Relaxed crystal structures

LaFe4Si2 (I4/mmm), relaxed in r2SCAN:
{"group": "I4/mmm", "cell": {"a": 3.046, "c": 21.97}, "sites": [["La", "2a", 0, 0, 0], ["Fe", "4e", 0, 0, 0.1574], ["Fe", "4e", 0, 0, 0.2815], ["Si", "4e", 0, 0, 0.3941]]}

LaFe4Si2 (Cmmm), relaxed in r2SCAN:
{"group": "Cmmm", "cell": {"a": 4.222, "b": 12.58, "c": 4.146}, "sites": [["La", "2a", 0, 0, 0], ["Fe", "4i", 0, 0.2968, 0], ["Fe", "4j", 0, 0.197, 0.5], ["Si", "4j", 0, 0.3983, 0.5]]}

LaFe4Si2 (P42/mnm), relaxed in r2SCAN:
{"group": "P4_2/mnm", "cell": {"a": 7.885, "c": 3.469}, "sites": [["La", "2b", 0, 0, 0.5], ["Fe", "8i", 0.0741, 0.3471, 0], ["Si", "4g", 0.2234, -0.2234, 0]]}

LaFe4Si2 (P4/nmm), relaxed in r2SCAN:
{"group": "P4/nmm", "origin": 2, "cell": {"a": 4.026, "c": 13.194}, "sites": [["Fe", "2a", 0.75, 0.25, 0], ["Si", "2c", 0.25, 0.25, 0.1112], ["Fe", "2c", 0.25, 0.25, 0.8989], ["Fe", "4f", 0.75, 0.25, 0.2088], ["Si", "2c", 0.25, 0.25, 0.6974], ["La", "2c", 0.25, 0.25, 0.3849]]}

LaFe4Si2 (P63/mmc), relaxed in r2SCAN:
{"group": "P6_3/mmc", "cell": {"a": 4.016, "c": 15.745}, "sites": [["La", "2c", "1/3", "2/3", 0.25], ["Fe", "4f", "1/3", "2/3", 0.0368], ["Fe", "4e", 0, 0, 0.0773], ["Si", "4f", "2/3", "1/3", 0.1153]]}

LaFe4Si2 (R-3m), relaxed in r2SCAN:
{"group": "R-3m", "cell": {"a": 4.023, "c": 23.634}, "sites": [["La", "3a", 0, 0, 0], ["Fe", "6c", 0, 0, 0.1424], ["Fe", "6c", 0, 0, 0.4484], ["Si", "6c", 0, 0, 0.2437]]}

LaFe4Si2 (R-3m), relaxed in r2SCAN:
{"group": "R-3m", "cell": {"a": 3.992, "c": 47.733}, "sites": [["La", "6c", 0, 0, 0.0743], ["Fe", "3a", 0, 0, 0], ["Fe", "6c", 0, 0, 0.3139], ["Fe", "6c", 0, 0, 0.2017], ["Fe", "6c", 0, 0, 0.1475], ["Fe", "3b", 0, 0, 0.5], ["Si", "6c", 0, 0, 0.363], ["Si", "6c", 0, 0, 0.451]]}

LaFe4Si2 (I4/mcm), relaxed in r2SCAN:
{"group": "I4/mcm", "cell": {"a": 7.629, "c": 7.216}, "sites": [["La", "4a", 0, 0, 0.25], ["Fe", "16l", 0.137, 0.637, 0.1652], ["Si", "8h", 0.3401, 0.8401, 0]]}
